Relaxed surfaces of Sc2GeSe4 (Fd-3m)

Miller indices refer to the conventional cell with roughly a = 11.4 Å. A slab's termination, or an adsorbate's site, needn't be the most stable one. Unless it was free, the lattice is the bulk crystal's, which may come from another functional.

A (111) slab (8 Ge, 16 Sc and 32 Se atoms), relaxed in RPBE:
56
Lattice="8.1322 0 0 0 14.0853 0 0 0 28.1798" pbc="T T F"
Ge 2.033 10.359 8.148
Ge 6.099 3.746 8.156
Sc 2.033 1.285 8.322
Se 4.071 9.307 9.139
Se 8.128 9.307 9.139
Se 6.099 5.89 9.238
Se 2.033 13.034 9.204
Se 2.033 5.829 9.327
Se 6.099 12.961 9.252
Se 0.03 2.403 9.351
Se 4.037 2.403 9.351
Sc 6.099 10.556 10.531
Sc 0.075 7.074 10.687
Sc 3.991 7.074 10.687
Sc 4.207 13.955 10.851
Sc 7.992 13.955 10.851
Sc 2.033 3.764 10.979
Se 6.099 8.246 12.035
Se 2.033 1.163 12.169
Se 4.248 11.726 12.308
Se 7.951 11.726 12.308
Se 6.099 0.934 12.426
Se 2.033 8.093 12.388
Se 0.141 4.904 12.486
Se 3.925 4.904 12.486
Ge 6.099 3.552 13.366
Ge 2.033 10.561 13.361
Sc 6.099 12.771 14.037
Sc 2.033 6.01 14.143
Ge 2.033 1.143 14.814
Ge 6.099 8.219 14.818
Se 4.207 13.876 15.694
Se 7.991 13.876 15.694
Se 2.033 3.761 15.754
Se 6.099 10.688 15.791
Se 0.181 7.054 15.872
Se 3.885 7.054 15.872
Se 6.099 3.532 16.011
Se 2.033 10.535 16.145
Sc 6.099 0.931 17.201
Sc 0.141 4.825 17.329
Sc 3.926 4.825 17.329
Sc 4.141 11.707 17.492
Sc 8.057 11.707 17.492
Sc 2.033 8.225 17.648
Se 4.096 2.292 18.829
Se 8.103 2.292 18.829
Se 2.033 5.819 18.928
Se 2.033 12.891 18.942
Se 6.099 12.952 18.852
Se 6.099 5.746 18.975
Se 0.004 9.474 19.041
Se 4.062 9.474 19.041
Sc 6.099 3.411 19.858
Ge 2.033 0.949 20.024
Ge 6.099 8.422 20.032

A (111) slab with H added as an adsorbate (8 Ge, 1 H, 16 Sc and 32 Se atoms), relaxed in RPBE with the first 39 atoms held:
57
Lattice="8.1322 0 0 0 14.0853 0 0 0 28.1798" pbc="T T F"
Ge 6.099 3.746 6.906
Ge 2.033 10.359 6.898
Sc 2.033 1.285 7.072
Se 4.071 9.307 7.889
Se 8.128 9.307 7.889
Se 6.099 5.89 7.988
Se 2.033 13.034 7.954
Se 6.099 12.961 8.002
Se 0.03 2.403 8.101
Se 4.037 2.403 8.101
Se 2.033 5.829 8.077
Sc 6.099 10.556 9.281
Sc 0.075 7.074 9.437
Sc 3.991 7.074 9.437
Sc 4.207 13.955 9.601
Sc 7.992 13.955 9.601
Sc 2.033 3.764 9.729
Se 6.099 8.246 10.785
Se 2.033 1.163 10.919
Se 2.033 8.093 11.138
Se 4.248 11.726 11.058
Se 7.951 11.726 11.058
Se 6.099 0.934 11.176
Se 0.141 4.904 11.236
Se 3.925 4.904 11.236
Ge 6.099 3.552 12.116
Ge 2.033 10.561 12.111
Sc 6.099 12.771 12.787
Sc 2.033 6.01 12.893
Ge 2.033 1.143 13.564
Ge 6.099 8.219 13.568
Se 4.207 13.876 14.444
Se 7.991 13.876 14.444
Se 2.033 3.761 14.504
Se 6.099 10.688 14.541
Se 0.181 7.054 14.622
Se 3.885 7.054 14.622
Se 6.099 3.532 14.761
Se 2.033 10.535 14.895
Sc 6.098 0.981 16.023
Sc 0.103 4.79 16.141
Sc 3.965 4.788 16.142
Sc 4.103 11.714 16.293
Sc 8.096 11.713 16.293
Sc 2.034 8.238 16.43
Se 4.125 2.321 17.586
Se 8.069 2.321 17.58
Se 6.1 12.945 17.596
Se 6.098 5.726 17.696
Se 2.036 5.822 17.661
Se 2.033 12.916 17.659
Se 0.004 9.449 17.78
Se 4.062 9.451 17.782
Ge 2.028 1.045 18.741
Ge 6.099 8.329 18.766
Sc 6.102 3.415 18.949
H 6.13 3.357 20.773

A (111) slab with H added as an adsorbate (8 Ge, 1 H, 16 Sc and 32 Se atoms), relaxed in RPBE with the first 39 atoms held:
57
Lattice="8.1322 0 0 0 14.0853 0 0 0 28.1798" pbc="T T F"
Ge 6.099 3.746 6.906
Ge 2.033 10.359 6.898
Sc 2.033 1.285 7.072
Se 4.071 9.307 7.889
Se 8.128 9.307 7.889
Se 6.099 5.89 7.988
Se 2.033 13.034 7.954
Se 6.099 12.961 8.002
Se 0.03 2.403 8.101
Se 4.037 2.403 8.101
Se 2.033 5.829 8.077
Sc 6.099 10.556 9.281
Sc 0.075 7.074 9.437
Sc 3.991 7.074 9.437
Sc 4.207 13.955 9.601
Sc 7.992 13.955 9.601
Sc 2.033 3.764 9.729
Se 6.099 8.246 10.785
Se 2.033 1.163 10.919
Se 2.033 8.093 11.138
Se 4.248 11.726 11.058
Se 7.951 11.726 11.058
Se 6.099 0.934 11.176
Se 0.141 4.904 11.236
Se 3.925 4.904 11.236
Ge 6.099 3.552 12.116
Ge 2.033 10.561 12.111
Sc 6.099 12.771 12.787
Sc 2.033 6.01 12.893
Ge 2.033 1.143 13.564
Ge 6.099 8.219 13.568
Se 4.207 13.876 14.444
Se 7.991 13.876 14.444
Se 2.033 3.761 14.504
Se 6.099 10.688 14.541
Se 0.181 7.054 14.622
Se 3.885 7.054 14.622
Se 6.099 3.532 14.761
Se 2.033 10.535 14.895
Sc 6.099 0.937 15.959
Sc 0.147 4.821 16.076
Sc 3.919 4.82 16.076
Sc 4.12 11.711 16.245
Sc 8.077 11.711 16.244
Sc 2.033 8.23 16.396
Se 4.115 2.308 17.593
Se 8.083 2.309 17.594
Se 6.097 5.769 17.65
Se 6.099 12.938 17.594
Se 2.033 5.812 17.68
Se 2.031 12.928 17.68
Se 0.166 9.517 17.912
Se 3.892 9.521 17.916
Ge 6.095 8.412 18.312
Sc 6.098 3.447 18.645
Ge 2.032 0.979 18.777
H 6.096 8.244 19.886

A (111) slab with H added as an adsorbate (8 Ge, 1 H, 16 Sc and 32 Se atoms, net moment 1 μB), relaxed in RPBE with the first 39 atoms held:
57
Lattice="8.1322 0 0 0 14.0853 0 0 0 28.1798" pbc="T T F"
Ge 6.099 3.746 6.906
Ge 2.033 10.359 6.898
Sc 2.033 1.285 7.072
Se 4.071 9.307 7.889
Se 8.128 9.307 7.889
Se 6.099 5.89 7.988
Se 2.033 13.034 7.954
Se 6.099 12.961 8.002
Se 0.03 2.403 8.101
Se 4.037 2.403 8.101
Se 2.033 5.829 8.077
Sc 6.099 10.556 9.281
Sc 0.075 7.074 9.437
Sc 3.991 7.074 9.437
Sc 4.207 13.955 9.601
Sc 7.992 13.955 9.601
Sc 2.033 3.764 9.729
Se 6.099 8.246 10.785
Se 2.033 1.163 10.919
Se 2.033 8.093 11.138
Se 4.248 11.726 11.058
Se 7.951 11.726 11.058
Se 6.099 0.934 11.176
Se 0.141 4.904 11.236
Se 3.925 4.904 11.236
Ge 6.099 3.552 12.116
Ge 2.033 10.561 12.111
Sc 6.099 12.771 12.787
Sc 2.033 6.01 12.893
Ge 2.033 1.143 13.564
Ge 6.099 8.219 13.568
Se 4.207 13.876 14.444
Se 7.991 13.876 14.444
Se 2.033 3.761 14.504
Se 6.099 10.688 14.541
Se 0.181 7.054 14.622
Se 3.885 7.054 14.622
Se 6.099 3.532 14.761
Se 2.033 10.535 14.895
Sc 6.08 0.993 15.993
Sc 0.119 4.784 16.103
Sc 3.939 4.768 16.107
Sc 4.123 11.744 16.235
Sc 8.081 11.843 16.176
Sc 2.11 8.128 16.291
Se 4.072 2.29 17.587
Se 8.099 2.307 17.589
Se 6.102 12.947 17.599
Se 2.026 5.818 17.676
Se 6.05 5.817 17.714
Se 7.974 9.35 17.702
Se 2.019 12.867 17.674
Se 3.981 9.42 17.81
Sc 6.08 3.44 18.705
Ge 2.013 0.983 18.785
Ge 5.829 8.246 18.925
H 0.499 9.771 18.962

A (111) slab with H added as an adsorbate (8 Ge, 1 H, 16 Sc and 32 Se atoms, net moment 1 μB), relaxed in RPBE with the first 39 atoms held:
57
Lattice="8.1322 0 0 0 14.0853 0 0 0 28.1798" pbc="T T F"
Ge 6.099 3.746 6.906
Ge 2.033 10.359 6.898
Sc 2.033 1.285 7.072
Se 4.071 9.307 7.889
Se 8.128 9.307 7.889
Se 6.099 5.89 7.988
Se 2.033 13.034 7.954
Se 6.099 12.961 8.002
Se 0.03 2.403 8.101
Se 4.037 2.403 8.101
Se 2.033 5.829 8.077
Sc 6.099 10.556 9.281
Sc 0.075 7.074 9.437
Sc 3.991 7.074 9.437
Sc 4.207 13.955 9.601
Sc 7.992 13.955 9.601
Sc 2.033 3.764 9.729
Se 6.099 8.246 10.785
Se 2.033 1.163 10.919
Se 2.033 8.093 11.138
Se 4.248 11.726 11.058
Se 7.951 11.726 11.058
Se 6.099 0.934 11.176
Se 0.141 4.904 11.236
Se 3.925 4.904 11.236
Ge 6.099 3.552 12.116
Ge 2.033 10.561 12.111
Sc 6.099 12.771 12.787
Sc 2.033 6.01 12.893
Ge 2.033 1.143 13.564
Ge 6.099 8.219 13.568
Se 4.207 13.876 14.444
Se 7.991 13.876 14.444
Se 2.033 3.761 14.504
Se 6.099 10.688 14.541
Se 0.181 7.054 14.622
Se 3.885 7.054 14.622
Se 6.099 3.532 14.761
Se 2.033 10.535 14.895
Sc 6.119 0.996 15.994
Sc 0.122 4.763 16.107
Sc 3.947 4.787 16.105
Sc 8.073 11.744 16.239
Sc 4.097 11.866 16.204
Sc 1.936 8.134 16.316
H 4.901 9.004 16.503
Se 4.094 2.305 17.591
Se 8.127 2.29 17.593
Se 6.098 12.953 17.604
Se 2.034 5.817 17.677
Se 6.149 5.817 17.73
Se 2.035 12.883 17.683
Se 4.193 9.368 17.755
Se 0.078 9.431 17.853
Sc 6.114 3.436 18.709
Ge 2.049 1 18.798
Ge 6.37 8.245 18.98

A (111) slab with H added as an adsorbate (8 Ge, 1 H, 16 Sc and 32 Se atoms), relaxed in RPBE with the first 39 atoms held:
57
Lattice="8.1322 0 0 0 14.0853 0 0 0 28.1798" pbc="T T F"
Ge 6.099 3.746 6.906
Ge 2.033 10.359 6.898
Sc 2.033 1.285 7.072
Se 4.071 9.307 7.889
Se 8.128 9.307 7.889
Se 6.099 5.89 7.988
Se 2.033 13.034 7.954
Se 6.099 12.961 8.002
Se 0.03 2.403 8.101
Se 4.037 2.403 8.101
Se 2.033 5.829 8.077
Sc 6.099 10.556 9.281
Sc 0.075 7.074 9.437
Sc 3.991 7.074 9.437
Sc 4.207 13.955 9.601
Sc 7.992 13.955 9.601
Sc 2.033 3.764 9.729
Se 6.099 8.246 10.785
Se 2.033 1.163 10.919
Se 2.033 8.093 11.138
Se 4.248 11.726 11.058
Se 7.951 11.726 11.058
Se 6.099 0.934 11.176
Se 0.141 4.904 11.236
Se 3.925 4.904 11.236
Ge 6.099 3.552 12.116
Ge 2.033 10.561 12.111
Sc 6.099 12.771 12.787
Sc 2.033 6.01 12.893
Ge 2.033 1.143 13.564
Ge 6.099 8.219 13.568
Se 4.207 13.876 14.444
Se 7.991 13.876 14.444
Se 2.033 3.761 14.504
Se 6.099 10.688 14.541
Se 0.181 7.054 14.622
Se 3.885 7.054 14.622
Se 6.099 3.532 14.761
Se 2.033 10.535 14.895
Sc 6.099 0.936 15.959
Sc 0.125 4.826 16.073
Sc 3.94 4.826 16.074
Sc 4.135 11.71 16.243
Sc 8.062 11.708 16.242
Sc 2.033 8.219 16.393
Se 4.18 2.292 17.555
Se 8.02 2.289 17.557
Se 6.098 12.947 17.602
Se 2.032 5.803 17.675
Se 6.099 5.718 17.768
Se 0.001 9.471 17.785
Se 4.067 9.47 17.783
Se 2.033 12.749 17.849
Ge 2.036 1.028 18.341
Sc 6.101 3.436 18.782
Ge 6.099 8.431 18.798
H 2.034 1.138 19.923
